Relaxed point defects in InSnCuS4 (P4122)

Each is one defect in a periodic cell, named by the atoms that it adds and removes. Nearby atoms may have rearranged, and its site needn't be the most stable one. Unless it was free, the lattice is the bulk crystal's, which may come from another functional.

One S vacancy (Cu8In8S31Sn8, charge +2), loosely relaxed in r2SCAN+rVV10:
55
Lattice="-7.4136 -7.4136 0 7.4136 -7.4136 0 0 -7.4136 10.4587" pbc="T T T"
S -5.543 -7.386 0.022
S -1.873 -7.357 0.026
S 5.521 -7.387 0.007
S 1.813 -7.33 0.019
S -1.896 -11.16 0.051
S -1.867 -3.769 0.058
Cu -5.581 -9.33 1.27
Cu 1.802 -9.271 1.272
In -1.77 -14.786 2.614
S -3.61 -12.943 2.564
S 0.022 -12.926 2.61
Sn -1.799 -11.14 2.614
Sn 5.35 -10.923 2.574
S -0.075 -9.231 2.602
In -2.032 -7.572 2.576
S -3.614 -5.526 2.572
S -0.056 -1.965 2.597
S -3.743 -9.379 2.661
S 3.645 -9.196 2.659
Cu 1.934 -12.942 3.928
Cu -4.9 -12.965 4.352
S 5.543 -11.107 5.125
In 0.001 -16.663 5.229
S -1.866 -14.874 5.221
S 1.901 -14.885 5.194
S -1.873 -11.069 5.183
S 1.908 -11.053 5.249
In -0.008 -9.238 5.227
S -1.862 -7.411 5.157
S -5.503 -11.074 5.31
Sn -3.692 -9.243 5.26
Sn 3.72 -9.222 5.285
S 1.9 -7.457 5.28
Cu -1.948 -12.945 6.501
Cu 5.529 -12.937 6.528
S 0.034 -12.941 7.696
S 0.021 -20.352 7.842
S 0.042 -16.701 7.842
In 1.852 -14.837 7.814
Sn 1.85 -11.115 7.813
S -3.734 -9.292 7.828
S 0.039 -9.313 7.842
S 3.681 -9.3 7.839
Sn 1.812 -18.532 7.863
S -3.753 -12.945 7.899
S 3.667 -12.948 7.878
In 1.804 -7.417 7.878
Cu -1.855 -16.716 9.154
Cu -1.862 -9.309 9.153
In -0.055 -13.005 10.18
In -0.019 -20.412 10.439
S 1.875 -18.565 10.425
Sn -3.753 -13.003 10.437
Sn 3.697 -13.006 10.437
S 1.821 -11.212 10.417

One S vacancy (Cu8In8S31Sn8, charge -2), loosely relaxed in r2SCAN+rVV10:
55
Lattice="-7.4136 -7.4136 0 7.4136 -7.4136 0 0 -7.4136 10.4587" pbc="T T T"
S -1.868 -11.18 0.018
S -5.648 -7.465 0.009
Sn -3.704 -5.522 0.327
Cu 1.825 -9.192 1.25
Cu -5.636 -9.314 1.354
In -1.623 -7.499 2.484
S -0.052 -12.985 2.594
S -3.643 -12.947 2.573
Sn -1.842 -11.153 2.598
S 0.015 -9.397 2.639
S -3.667 -9.235 2.608
In 5.598 -7.497 2.564
S 0.071 -5.628 2.584
Sn -2.073 -3.92 2.591
S -0.133 -2.021 2.63
S 3.643 -9.161 2.662
Cu 1.941 -5.584 3.927
Cu 1.4 -12.941 4.26
S -1.899 -7.392 5.116
In -0.014 -16.726 5.187
S 1.858 -14.894 5.199
S -1.85 -14.828 5.217
S -1.881 -11.062 5.182
Sn -3.685 -9.232 5.183
In 0.019 -9.189 5.239
Sn 3.774 -9.202 5.213
S -5.473 -11.106 5.26
S 1.899 -11.05 5.27
S 5.523 -11.044 5.329
S 1.928 -7.431 5.286
Cu 5.545 -12.953 6.565
Cu -1.944 -12.916 6.564
S -3.71 -9.255 7.746
S 0.083 -16.72 7.795
In 1.813 -14.821 7.824
S -7.337 -12.952 7.808
S 0.043 -12.922 7.8
Sn 1.855 -11.112 7.835
S 0.074 -9.265 7.804
S 3.709 -9.302 7.807
In -5.493 -14.812 7.92
S 3.669 -12.96 7.863
Sn -5.517 -11.133 7.858
S -3.706 -12.935 8.035
Cu -1.782 -16.761 9.13
Cu -1.82 -9.225 9.065
In 0.036 -20.414 10.403
S 1.789 -18.459 10.379
S -1.795 -14.867 10.414
S 5.524 -14.77 10.417
S 1.857 -14.747 10.414
Sn 3.702 -13.006 10.446
In -0.047 -12.915 10.43
S -1.778 -11.053 10.381
S 1.927 -11.144 10.401

One S vacancy (Cu8In8S31Sn8, charge +1, atomic moments summing to 0.7 μB), loosely relaxed in r2SCAN+rVV10:
55
Lattice="-7.4136 -7.4136 0 7.4136 -7.4136 0 0 -7.4136 10.4587" pbc="T T T"
S -1.877 -7.345 0.023
S -1.909 -11.16 0.053
S 1.807 -7.307 0.063
Cu -5.579 -9.29 1.255
Cu 1.868 -9.267 1.328
In -1.807 -14.859 2.597
S -3.619 -12.962 2.562
S -0.018 -12.943 2.607
Sn -1.798 -11.137 2.615
S -7.399 -9.276 2.626
S -0.06 -9.223 2.597
In -2.047 -7.537 2.58
S -3.706 -5.578 2.563
Sn -1.759 -3.763 2.62
S -3.737 -9.395 2.657
S 3.792 -9.362 2.651
Cu 1.884 -12.963 3.928
Cu 2.443 -5.536 4.304
In -0.018 -16.625 5.234
S -1.896 -14.858 5.221
S 1.891 -14.868 5.236
S -1.882 -11.059 5.185
S 1.884 -11.068 5.245
S 5.552 -11.077 5.246
Sn 3.731 -9.266 5.222
Sn -3.703 -9.23 5.247
In -0.008 -9.232 5.206
S 1.91 -7.472 5.238
S -1.863 -7.402 5.171
S -5.523 -11.065 5.303
Cu -1.958 -12.933 6.51
Cu 5.527 -12.944 6.571
S 0.039 -12.937 7.697
S 3.662 -16.692 7.812
S -7.383 -12.95 7.844
Sn 1.843 -11.101 7.811
S 0.038 -9.287 7.817
S 3.676 -9.301 7.817
Sn 1.805 -18.53 7.865
S 0.031 -16.695 7.854
In 1.827 -14.835 7.855
S 3.648 -12.951 7.89
S -3.763 -12.926 7.893
In 1.832 -7.41 7.851
Cu -1.872 -16.706 9.146
Cu -1.87 -9.277 9.095
In -0.085 -12.956 10.197
In -0.019 -20.417 10.448
S 1.864 -18.555 10.432
S 5.503 -14.789 10.446
Sn 3.684 -12.999 10.447
S -1.894 -11.155 10.438
S 1.822 -11.191 10.423
S -5.537 -14.782 10.45
Sn -3.743 -12.967 10.455

One S vacancy (Cu8In8S31Sn8, charge -1, atomic moments summing to 0.7 μB), loosely relaxed in r2SCAN+rVV10:
55
Lattice="-7.4136 -7.4136 0 7.4136 -7.4136 0 0 -7.4136 10.4587" pbc="T T T"
S -1.873 -11.173 0.031
S -5.588 -7.416 0.026
Sn -3.692 -5.513 0.367
Cu -5.601 -9.305 1.326
Cu 1.849 -9.221 1.263
In -1.64 -7.52 2.498
Sn -1.978 -3.835 2.531
S -0.06 -12.981 2.598
S -3.664 -12.948 2.567
Sn -1.843 -11.157 2.609
S 0.016 -9.392 2.647
S -3.661 -9.255 2.615
In 5.588 -7.474 2.577
S 0.019 -5.596 2.588
S -0.103 -1.986 2.617
S 3.677 -9.229 2.65
Cu 1.912 -5.564 3.923
Cu 1.395 -12.947 4.262
S -1.905 -7.395 5.119
In -0.015 -16.722 5.2
S 1.856 -14.898 5.206
S -1.861 -14.843 5.22
S -1.885 -11.068 5.185
S 5.505 -11.083 5.22
Sn -3.685 -9.235 5.191
Sn 3.757 -9.215 5.21
S -5.481 -11.098 5.268
S 1.886 -11.052 5.275
In 0.012 -9.189 5.252
S 1.926 -7.435 5.264
Cu 5.541 -12.939 6.544
Cu -1.952 -12.925 6.567
S 0.066 -16.731 7.805
In 1.809 -14.828 7.828
S -7.344 -12.953 7.807
S 0.04 -12.928 7.796
Sn 1.843 -11.112 7.834
S -3.719 -9.264 7.754
S 0.084 -9.25 7.818
S 3.707 -9.31 7.792
In -5.486 -14.803 7.907
S 3.666 -12.954 7.862
Sn -5.525 -11.141 7.861
S -3.7 -12.933 8.065
Cu -1.81 -16.745 9.136
Cu -1.832 -9.221 9.064
In 0.029 -20.414 10.402
S 1.81 -18.491 10.396
S -1.812 -14.845 10.432
S 1.868 -14.758 10.427
S 5.535 -14.772 10.428
Sn 3.709 -13.003 10.44
In -0.027 -12.943 10.413
S 1.917 -11.151 10.4
S -1.779 -11.052 10.377

One Sn vacancy (Cu8In8S32Sn7, charge -4), loosely relaxed in r2SCAN+rVV10:
55
Lattice="-7.4136 -7.4136 0 7.4136 -7.4136 0 0 -7.4136 10.4587" pbc="T T T"
S 5.567 -7.324 0.019
In 0.231 -13.016 0.075
S -1.843 -11.214 0.056
S -5.498 -7.439 0.081
Cu -5.685 -9.349 1.248
Cu 1.756 -9.251 1.242
In -2.02 -7.359 2.413
S 3.668 -12.92 2.517
Sn -1.968 -3.779 2.465
In -1.819 -14.845 2.606
S -3.667 -12.946 2.584
Sn -1.813 -11.096 2.611
S -3.744 -9.352 2.642
S 7.314 -9.345 2.644
S -0.087 -9.236 2.629
S -0.083 -5.55 2.582
S -0.034 -12.933 2.699
S 3.679 -9.253 2.652
Cu 1.845 -5.539 3.899
Cu 2.001 -12.932 4.01
S 5.498 -11.1 5.147
In 0.001 -16.751 5.226
S -1.86 -14.881 5.222
S 1.87 -14.885 5.23
S -1.863 -11.053 5.18
Sn -3.702 -9.245 5.221
Sn 3.716 -9.239 5.224
In -0.001 -9.125 5.227
S -1.918 -7.42 5.167
S -5.495 -11.101 5.299
S 1.874 -11.042 5.279
S 1.922 -7.425 5.286
Cu -2.004 -12.933 6.457
Cu 5.567 -12.943 6.551
S 0.03 -12.937 7.746
S 0.099 -16.759 7.813
Sn 1.808 -11.103 7.847
S 3.743 -9.358 7.807
S -3.679 -9.247 7.793
S 0.085 -9.237 7.827
In 1.819 -14.842 7.851
S -7.331 -12.961 7.857
S -3.675 -12.925 7.945
S 3.666 -12.942 7.868
In -5.394 -14.774 8.041
Sn -5.442 -11.192 7.985
Cu -1.728 -16.765 9.207
Cu -1.758 -9.244 9.208
S -1.908 -14.851 10.372
S 1.848 -14.741 10.439
In -0.226 -13.013 10.365
S 1.851 -11.213 10.4
S 1.898 -18.531 10.451
Sn 3.706 -13.002 10.454
S -1.896 -11.112 10.457

One Sn vacancy (Cu8In8S32Sn7, charge -3, atomic moments summing to 0.8 μB), loosely relaxed in r2SCAN+rVV10:
55
Lattice="-7.4136 -7.4136 0 7.4136 -7.4136 0 0 -7.4136 10.4587" pbc="T T T"
S 5.568 -7.336 0.018
Sn 3.711 -5.589 0.001
In 0.214 -13.013 0.078
S -1.847 -11.205 0.055
S -5.492 -7.443 0.073
Cu 1.766 -9.255 1.243
Cu -5.669 -9.342 1.25
In -2.014 -7.354 2.441
S 3.665 -12.921 2.504
Sn -1.97 -3.777 2.48
In -1.82 -14.835 2.615
S -3.671 -12.943 2.584
Sn -1.811 -11.111 2.614
S -3.731 -9.358 2.645
S 7.316 -9.339 2.634
S -0.089 -9.243 2.618
S -0.086 -5.543 2.576
S -0.028 -12.938 2.692
S 3.687 -9.247 2.65
Cu 1.84 -5.537 3.899
Cu 2.006 -12.931 4
S 5.507 -11.094 5.148
In 0.005 -16.741 5.227
S -1.864 -14.883 5.228
S 1.868 -14.879 5.224
S -1.868 -11.049 5.182
Sn -3.712 -9.242 5.228
Sn 3.712 -9.241 5.222
In 0.003 -9.131 5.227
S -1.915 -7.426 5.173
S -5.501 -11.101 5.302
S 1.871 -11.043 5.274
S 1.921 -7.423 5.281
Cu -2.008 -12.936 6.462
Cu 5.57 -12.942 6.551
S 0.098 -16.757 7.822
In 1.819 -14.838 7.835
S 0.026 -12.939 7.754
Sn 1.81 -11.109 7.836
S 3.733 -9.356 7.806
S -3.685 -9.247 7.798
S 0.088 -9.239 7.838
S -7.332 -12.956 7.868
S 3.67 -12.944 7.877
In -5.4 -14.768 8.012
S -3.67 -12.924 7.956
Sn -5.442 -11.192 7.971
Cu -1.741 -16.755 9.202
Cu -1.765 -9.255 9.21
S -1.917 -14.855 10.38
S 1.853 -14.752 10.432
In -0.21 -13.014 10.369
S 1.856 -11.205 10.394
S 1.907 -18.534 10.453
S -1.906 -11.122 10.456

One In vacancy (Cu8In7S32Sn8, charge -3), loosely relaxed in r2SCAN+rVV10:
55
Lattice="-7.4136 -7.4136 0 7.4136 -7.4136 0 0 -7.4136 10.4587" pbc="T T T"
S -1.827 -11.16 -0.001
S -1.913 -7.344 0.003
Sn -3.883 -5.606 0.043
S -1.915 -3.794 0.043
S -5.6 -7.389 0.063
Cu -5.421 -9.323 1.242
Cu 1.969 -9.285 1.248
In -1.671 -14.782 2.45
S -3.622 -12.958 2.536
Sn -1.697 -11.188 2.495
S 0.038 -12.938 2.633
S 3.741 -12.938 2.623
S -3.617 -9.348 2.648
S 0.009 -9.272 2.598
S 3.788 -9.248 2.641
In -1.837 -7.433 2.593
S -0.033 -5.535 2.622
Sn -1.836 -3.695 2.594
S 0.016 -1.927 2.589
Cu 1.923 -5.52 3.895
Cu 1.851 -12.926 3.99
S -1.867 -11.091 5.149
In -0.004 -16.654 5.218
S 1.9 -14.885 5.231
S -1.862 -14.835 5.18
S 5.507 -11.053 5.171
Sn -3.705 -9.311 5.217
In -0.002 -9.236 5.22
Sn 3.709 -9.15 5.22
S -1.901 -7.47 5.216
S -5.543 -11.085 5.296
S 1.904 -11.039 5.281
S 1.864 -7.421 5.261
Cu -1.923 -12.935 6.547
Cu 5.573 -12.936 6.471
S -0.011 -16.684 7.843
S 0.027 -12.948 7.819
S 3.67 -12.94 7.826
S 7.376 -12.94 7.828
S -3.804 -9.343 7.787
S 3.62 -9.249 7.799
In 1.832 -14.84 7.855
S -3.794 -12.962 7.907
Sn 1.832 -11.116 7.855
S -0.018 -9.342 7.85
Sn 1.696 -18.606 7.953
In 1.667 -7.368 7.993
Cu -1.975 -16.697 9.196
Cu -1.993 -9.325 9.19
S 1.829 -18.581 10.448
S 1.915 -14.755 10.445
S 5.6 -14.812 10.38
In 0.001 -13.008 10.449
Sn 3.891 -13.02 10.397
S 1.918 -11.214 10.402

One In vacancy (Cu8In7S32Sn8, charge -2, atomic moments summing to 0.8 μB), relaxed in r2SCAN+rVV10:
55
Lattice="-7.4136 -7.4136 0 7.4136 -7.4136 0 0 -7.4136 10.4587" pbc="T T T"
S -1.915 -7.352 0.008
S -1.909 -3.786 0.046
S -5.608 -7.387 0.071
Sn -3.871 -5.601 0.051
Cu -5.435 -9.316 1.242
Cu 1.97 -9.295 1.244
In -1.67 -14.786 2.456
S -3.61 -12.956 2.531
Sn -1.699 -11.177 2.498
S 0.05 -12.938 2.636
S -3.622 -9.345 2.647
S 0.01 -9.267 2.598
S 3.794 -9.251 2.635
In -1.833 -7.43 2.601
S -3.661 -5.523 2.628
S -0.029 -5.538 2.621
Sn -1.827 -3.702 2.598
S 0.013 -1.933 2.598
Cu 1.934 -5.525 3.891
Cu 1.862 -12.926 3.98
S -1.872 -11.095 5.147
In 0.001 -16.654 5.226
S 1.897 -14.887 5.221
S -1.857 -14.833 5.178
S 5.508 -11.044 5.174
Sn -3.707 -9.308 5.219
In -0.001 -9.237 5.218
Sn 3.708 -9.145 5.222
S -1.897 -7.473 5.224
S -5.538 -11.094 5.297
S 1.906 -11.034 5.275
S 1.86 -7.417 5.265
Cu 5.556 -12.933 6.479
Cu -1.938 -12.938 6.551
S -0.014 -16.677 7.847
In 1.827 -14.842 7.844
S 0.021 -12.951 7.82
S 3.657 -12.939 7.825
S 7.366 -12.941 7.818
Sn 1.824 -11.118 7.846
S -3.797 -9.342 7.79
S -0.015 -9.349 7.845
S 3.616 -9.252 7.807
Sn 1.696 -18.586 7.945
S -3.81 -12.956 7.918
In 1.667 -7.377 7.986
Cu -1.973 -16.704 9.2
Cu -1.979 -9.315 9.193
S 1.815 -18.595 10.446
S 1.921 -14.767 10.438
S 5.608 -14.802 10.369
Sn 3.877 -13.012 10.398
S 1.911 -11.204 10.394
S -1.808 -18.589 10.453
In 0.002 -13.013 10.45

One interstitial S atom (Cu8In8S33Sn8, charge -2), loosely relaxed in r2SCAN+rVV10:
57
Lattice="-7.4136 -7.4136 0 7.4136 -7.4136 0 0 -7.4136 10.4587" pbc="T T T"
S -1.835 -7.475 0.003
S 5.471 -7.422 0.003
In 0.028 -5.598 0.033
Sn 3.663 -5.569 0.031
In -0.099 -13.053 0.092
S 1.082 -10.819 0.793
Cu -5.592 -9.234 1.296
Cu 1.723 -8.642 1.781
S -3.782 -5.559 2.508
S -3.751 -9.218 2.64
S 7.365 -9.234 2.603
S -0.054 -5.592 2.62
S 3.651 -5.599 2.603
Sn -1.842 -3.71 2.575
S -0.127 -13.09 2.722
Sn -1.912 -11.151 2.66
S 3.659 -9.227 2.682
In 5.5 -7.455 2.658
In -1.956 -7.321 2.716
S -0.204 -9.121 2.806
Cu 1.824 -13.024 3.921
Cu 1.814 -5.666 3.922
In -0.05 -16.698 5.213
S 1.824 -14.887 5.234
S -5.556 -11.125 5.183
Sn 3.683 -9.293 5.23
Sn -3.721 -9.209 5.184
S -1.91 -14.918 5.271
S -1.93 -11.087 5.276
S 1.838 -11.117 5.265
S 5.506 -11.11 5.269
In -0.09 -9.231 5.316
S 1.843 -7.48 5.286
S -1.948 -7.373 5.319
Cu -1.818 -12.993 6.509
Cu 5.532 -12.888 6.684
Sn -5.547 -11.208 7.667
S -3.709 -9.278 7.69
In 1.818 -14.879 7.818
S -3.685 -13.052 7.783
Sn 1.811 -11.17 7.84
S 3.643 -9.346 7.803
S 0.044 -20.359 7.941
S 0.059 -16.778 7.859
S 0.035 -12.994 7.857
S 3.632 -12.979 7.914
S 0.042 -9.311 7.878
In 1.837 -7.439 7.86
Cu -1.891 -16.792 9.078
Cu -1.869 -9.31 9.082
S 2.624 -18.331 10.052
S -1.999 -18.615 10.447
S 1.873 -14.773 10.447
Sn -3.56 -13.119 10.361
S -1.733 -11.204 10.391
S 1.862 -11.12 10.422
S -5.541 -14.74 10.452

One interstitial Cu atom (Cu9In8S32Sn8, charge +1), relaxed in r2SCAN+rVV10:
57
Lattice="-7.4136 -7.4136 0 7.4136 -7.4136 0 0 -7.4136 10.4587" pbc="T T T"
In -0.003 -13.032 0.013
S -5.54 -7.402 0.004
S -1.871 -7.395 0.014
S 1.923 -7.44 0.008
S 5.491 -7.434 0.016
Sn -3.709 -5.64 0.01
In 0.004 -5.616 0.008
Sn 3.705 -5.58 0.008
S -1.872 -11.186 0.053
S -1.928 -3.735 0.057
Cu -5.532 -9.323 1.318
Cu 1.781 -9.345 1.447
S -3.666 -12.975 2.58
S -0.027 -12.961 2.615
Sn -1.844 -11.159 2.634
S -0.086 -9.311 2.648
In -1.857 -7.416 2.637
S -0.026 -5.558 2.61
S -3.67 -5.535 2.578
Sn -1.803 -3.742 2.65
S -0.035 -1.908 2.617
In -1.807 -14.839 2.658
S -3.67 -9.324 2.657
S 3.756 -9.325 2.658
Cu 1.891 -12.957 3.924
Cu 1.89 -5.543 3.922
In 0.002 -16.666 5.239
S 1.888 -14.877 5.227
S -1.886 -11.097 5.201
S 5.533 -11.1 5.202
Sn -3.708 -9.257 5.216
In 0.006 -9.255 5.24
S -1.884 -7.473 5.247
S 1.89 -7.462 5.226
S -1.884 -14.883 5.251
S -5.528 -11.097 5.276
S 1.893 -11.098 5.277
Sn 3.708 -9.257 5.26
Cu -1.883 -12.957 6.549
Cu 5.531 -12.967 6.55
In 1.808 -14.833 7.823
Sn -5.61 -11.159 7.825
Sn 1.845 -11.161 7.839
S -3.76 -9.321 7.827
S 0.088 -9.312 7.834
S 3.671 -9.323 7.82
In 1.856 -7.416 7.838
S 0.039 -16.735 7.86
S -7.39 -12.971 7.868
S -3.74 -12.953 7.899
S 0.024 -12.96 7.867
S 3.671 -12.974 7.894
Cu -1.767 -9.311 9.038
Cu -1.874 -16.731 9.155
S 1.918 -18.569 10.422
S 1.872 -11.189 10.416
Cu 3.704 -16.739 10.453

One interstitial Sn atom (Cu8In8S32Sn9, charge +4), loosely relaxed in r2SCAN+rVV10:
57
Lattice="-7.4136 -7.4136 0 7.4136 -7.4136 0 0 -7.4136 10.4587" pbc="T T T"
In 0.023 -12.96 0.034
Sn 3.731 -9.191 0.025
S -5.58 -7.369 0.012
S -1.832 -7.371 0.015
S 1.92 -7.389 0.009
S 5.496 -7.378 0.004
Sn -3.704 -5.7 0.005
Sn 3.711 -5.43 0.009
S -1.831 -11.136 0.066
S -1.903 -3.724 0.072
Cu -5.6 -9.29 1.32
Cu 1.697 -9.385 1.528
S -3.66 -12.95 2.558
S -0.008 -12.898 2.613
S -3.686 -9.283 2.589
S 7.334 -9.27 2.623
In -1.853 -7.366 2.645
S -3.65 -5.48 2.553
S 0.001 -5.529 2.595
In -1.779 -14.747 2.735
Sn -1.859 -11.122 2.655
S -0.129 -9.277 2.686
S 3.763 -9.287 2.658
Sn -1.764 -3.739 2.742
Cu 1.921 -12.889 3.904
Cu 1.911 -5.53 3.919
Sn -3.721 -9.198 5.093
In 0.006 -16.615 5.242
S 1.89 -14.83 5.183
S -5.52 -11.048 5.23
S -1.914 -11.044 5.208
S 5.525 -11.044 5.247
In 0.002 -9.215 5.24
S -1.898 -7.429 5.247
S 1.902 -7.43 5.234
S -1.886 -14.837 5.292
S 1.918 -11.043 5.266
Sn 3.723 -9.2 5.404
Cu -1.918 -12.894 6.567
Cu 5.51 -12.938 6.558
In 1.773 -14.751 7.742
Sn -5.646 -11.147 7.741
S 3.648 -16.695 7.821
In -5.565 -14.773 7.84
Sn 1.857 -11.13 7.823
S 0.131 -9.281 7.796
S -0.002 -20.351 7.889
S 0.075 -16.686 7.862
S 3.662 -12.959 7.919
S -3.762 -12.895 7.921
S 0.005 -12.902 7.865
S 3.673 -9.279 7.895
Cu -1.715 -9.483 8.904
Cu -1.818 -16.7 9.156
S 1.919 -18.533 10.406
S 1.837 -11.143 10.413
In -0.004 -12.976 10.455

One interstitial Sn atom (Cu8In8S32Sn9, charge +2), loosely relaxed in r2SCAN+rVV10:
57
Lattice="-7.4136 -7.4136 0 7.4136 -7.4136 0 0 -7.4136 10.4587" pbc="T T T"
S -1.899 -11.098 0.046
S 1.932 -7.36 0.002
S 5.574 -7.338 0.011
S 1.911 -3.784 0.022
S -1.851 -3.681 0.051
Sn 0.295 -1.734 0.153
Cu 1.892 -9.224 1.327
Cu -5.537 -10.62 2.326
S -3.682 -12.89 2.581
S -0.037 -12.911 2.599
S 3.717 -12.902 2.555
Sn -1.82 -11.073 2.635
S -0.06 -9.236 2.56
In -1.871 -7.364 2.589
S -0.056 -5.481 2.609
In -1.87 -14.724 2.702
Sn 5.52 -11.121 2.705
S -3.704 -9.319 2.67
S 3.767 -9.234 2.66
S -0.025 -16.75 2.759
Cu 1.882 -12.927 3.913
Cu 1.872 -5.418 3.895
In 0 -9.159 5.132
S 1.864 -14.821 5.227
S -1.862 -11.018 5.193
S 1.877 -11.015 5.209
S 5.507 -11.028 5.236
Sn -3.705 -9.187 5.213
Sn 3.694 -9.177 5.233
S -1.893 -7.389 5.195
S 1.876 -7.378 5.191
S -1.895 -14.795 5.271
S -5.554 -11.012 5.282
In -0.045 -16.581 5.408
Cu -1.879 -12.859 6.535
Cu 5.524 -12.909 6.522
Sn 1.837 -11.121 7.726
S 0.021 -20.29 7.839
S 3.62 -16.654 7.763
In 1.836 -14.762 7.834
In -5.565 -14.692 7.769
S 0.03 -12.892 7.85
S 0.039 -9.231 7.803
S 3.61 -9.245 7.809
Sn 1.813 -18.481 7.851
S 0.028 -16.646 7.939
S -3.728 -12.856 7.858
S 3.69 -12.893 7.878
Cu -1.989 -9.244 9.041
Cu -1.936 -16.659 9.149
In 0.032 -20.238 10.446
S 1.929 -18.47 10.421
S -1.916 -14.746 10.449
S -5.487 -14.631 10.422
Sn 3.754 -12.994 10.44
Sn -3.657 -12.868 10.412
In 0.014 -13.072 10.452

One interstitial Sn atom (Cu8In8S32Sn9, charge +3, atomic moments summing to 0.8 μB), loosely relaxed in r2SCAN+rVV10:
57
Lattice="-7.4136 -7.4136 0 7.4136 -7.4136 0 0 -7.4136 10.4587" pbc="T T T"
In 0.029 -12.912 0.045
S -5.571 -7.357 0.029
S -1.839 -7.355 0.026
S 5.535 -7.264 0.039
Sn -3.706 -5.661 0.032
In 0.029 -5.57 0.035
Sn 3.718 -5.418 0.026
S -1.844 -11.084 0.066
Cu -5.583 -9.266 1.339
Cu 1.814 -9.674 1.682
S -3.672 -12.898 2.592
S 0.004 -12.862 2.648
S 3.763 -12.883 2.585
Sn -1.839 -11.085 2.646
S -3.67 -9.245 2.608
S 7.336 -9.233 2.624
In -1.834 -7.347 2.65
S -0.008 -5.499 2.629
In -1.785 -14.693 2.721
S -0.089 -9.257 2.692
S 3.77 -9.26 2.715
Sn 5.635 -11.114 2.757
Cu 1.932 -12.864 3.939
Cu 1.9 -5.512 3.944
Sn -3.73 -9.169 5.104
S 1.887 -14.797 5.222
S -5.536 -11.026 5.23
S -1.917 -11.026 5.217
In -0.005 -16.579 5.251
S -1.891 -14.792 5.297
S 1.906 -11.023 5.289
S 5.53 -11.017 5.268
In -0.002 -9.188 5.279
S -1.898 -7.396 5.252
S 1.876 -7.398 5.273
Sn 3.708 -9.171 5.361
Cu 5.493 -12.916 6.569
Cu -1.935 -12.843 6.607
Sn 1.752 -18.544 7.744
In 1.786 -14.714 7.786
Sn 1.84 -11.065 7.843
S -3.715 -9.357 7.785
S -0.011 -20.335 7.877
S -3.751 -16.65 7.885
S 0.078 -16.65 7.872
S -3.789 -12.9 7.928
S -0.001 -12.865 7.871
S 3.653 -12.909 7.92
S 0.018 -9.31 7.868
In 1.79 -7.373 7.876
Cu -1.81 -10.673 8.129
Cu -1.833 -16.654 9.151
S 1.891 -18.563 10.424
Sn 3.881 -16.563 10.36
S 1.852 -11.111 10.436
S 1.944 -14.74 10.451
S -1.895 -11.169 10.456

One interstitial In atom (Cu8In9S32Sn8, charge +3), loosely relaxed in r2SCAN+rVV10:
57
Lattice="-7.4136 -7.4136 0 7.4136 -7.4136 0 0 -7.4136 10.4587" pbc="T T T"
In 0.013 -12.974 0.025
In 3.719 -9.201 0.014
S -5.561 -7.366 0.014
S -1.847 -7.369 0.012
S 1.906 -7.376 0.015
S 5.506 -7.373 0.011
Sn -3.701 -5.664 0.01
Sn 3.711 -5.465 0.012
S -1.843 -11.141 0.061
S -1.894 -3.709 0.059
Cu -5.587 -9.29 1.326
Cu 1.719 -9.396 1.556
S -3.665 -12.947 2.566
S -0.014 -12.905 2.612
S -3.682 -9.28 2.604
S 7.335 -9.267 2.621
In -1.855 -7.365 2.642
S -3.656 -5.483 2.563
S -0.006 -5.528 2.601
In -1.79 -14.755 2.716
Sn -1.856 -11.125 2.651
S -0.131 -9.274 2.683
S 3.761 -9.287 2.683
Sn -1.773 -3.732 2.723
Cu 1.908 -12.894 3.907
Cu 1.902 -5.53 3.919
Sn -3.724 -9.205 5.119
In 0.006 -16.614 5.241
S 1.888 -14.831 5.194
S -5.526 -11.055 5.237
S -1.911 -11.047 5.206
S 5.529 -11.046 5.241
In 0.002 -9.212 5.241
S -1.901 -7.43 5.242
S 1.901 -7.428 5.24
S -1.882 -14.838 5.285
S 1.916 -11.05 5.273
Sn 3.72 -9.205 5.365
Cu -1.911 -12.9 6.564
Cu 5.518 -12.936 6.554
S 3.647 -16.697 7.79
In -5.557 -14.773 7.842
In 1.789 -14.752 7.766
Sn -5.637 -11.144 7.756
Sn 1.857 -11.136 7.828
S 0.135 -9.278 7.799
S 0.007 -20.35 7.88
S 0.075 -16.684 7.86
S -3.754 -12.896 7.92
S 0.008 -12.907 7.866
S 3.674 -12.949 7.916
S 3.675 -9.284 7.878
Cu -1.732 -9.442 8.887
Cu -1.827 -16.704 9.151
S 1.904 -18.536 10.415
S 1.849 -11.143 10.416
In -0.006 -12.979 10.457

One interstitial In atom (Cu8In9S32Sn8, charge +1), loosely relaxed in r2SCAN+rVV10:
57
Lattice="-7.4136 -7.4136 0 7.4136 -7.4136 0 0 -7.4136 10.4587" pbc="T T T"
In -0.02 -12.909 0.005
S -5.55 -7.39 0.018
S -1.909 -7.409 0.005
S 1.868 -7.421 0.012
In -0.015 -5.684 0.01
Sn 3.68 -5.584 0.024
S -1.902 -3.752 0.034
In -0.028 -1.824 0.009
S -1.901 -11.131 0.053
Cu 1.868 -9.304 1.313
Cu -5.398 -9.317 1.543
S -0.036 -12.963 2.615
S -3.695 -12.929 2.628
Sn -1.816 -11.147 2.633
S -0.039 -9.304 2.586
In -1.821 -7.392 2.628
S -3.687 -5.539 2.614
S -0.048 -5.511 2.616
In -1.887 -14.776 2.691
Sn 5.529 -11.163 2.701
S -3.589 -9.294 2.723
S 3.754 -9.296 2.665
S 7.359 -9.293 2.71
Cu 1.896 -12.955 3.955
Cu 1.877 -5.509 3.955
In 0 -9.228 5.129
S 1.854 -14.862 5.233
S -1.883 -11.075 5.199
S 1.868 -11.073 5.242
S 5.512 -11.08 5.231
Sn -3.722 -9.236 5.241
Sn 3.691 -9.234 5.242
S -1.887 -7.452 5.238
S 1.87 -7.443 5.199
In -0.039 -16.638 5.345
S -1.905 -14.851 5.272
S -5.566 -11.068 5.277
Cu 5.493 -12.962 6.519
Cu -1.906 -12.922 6.532
Sn 1.772 -18.56 7.842
S 3.549 -16.71 7.761
In -5.558 -14.774 7.779
In 1.783 -14.8 7.849
Sn 1.855 -11.161 7.777
S 0.027 -9.297 7.765
S 3.627 -9.292 7.821
S 0.001 -20.382 7.857
S 0.007 -16.711 7.893
S 3.655 -12.951 7.862
S -3.758 -12.925 7.855
S 0.014 -12.922 7.864
Cu -2.018 -9.417 8.872
Cu -1.891 -16.711 9.167
S 1.862 -18.543 10.416
S 1.869 -11.149 10.433
S 5.516 -14.798 10.452
Sn -3.727 -12.992 10.457
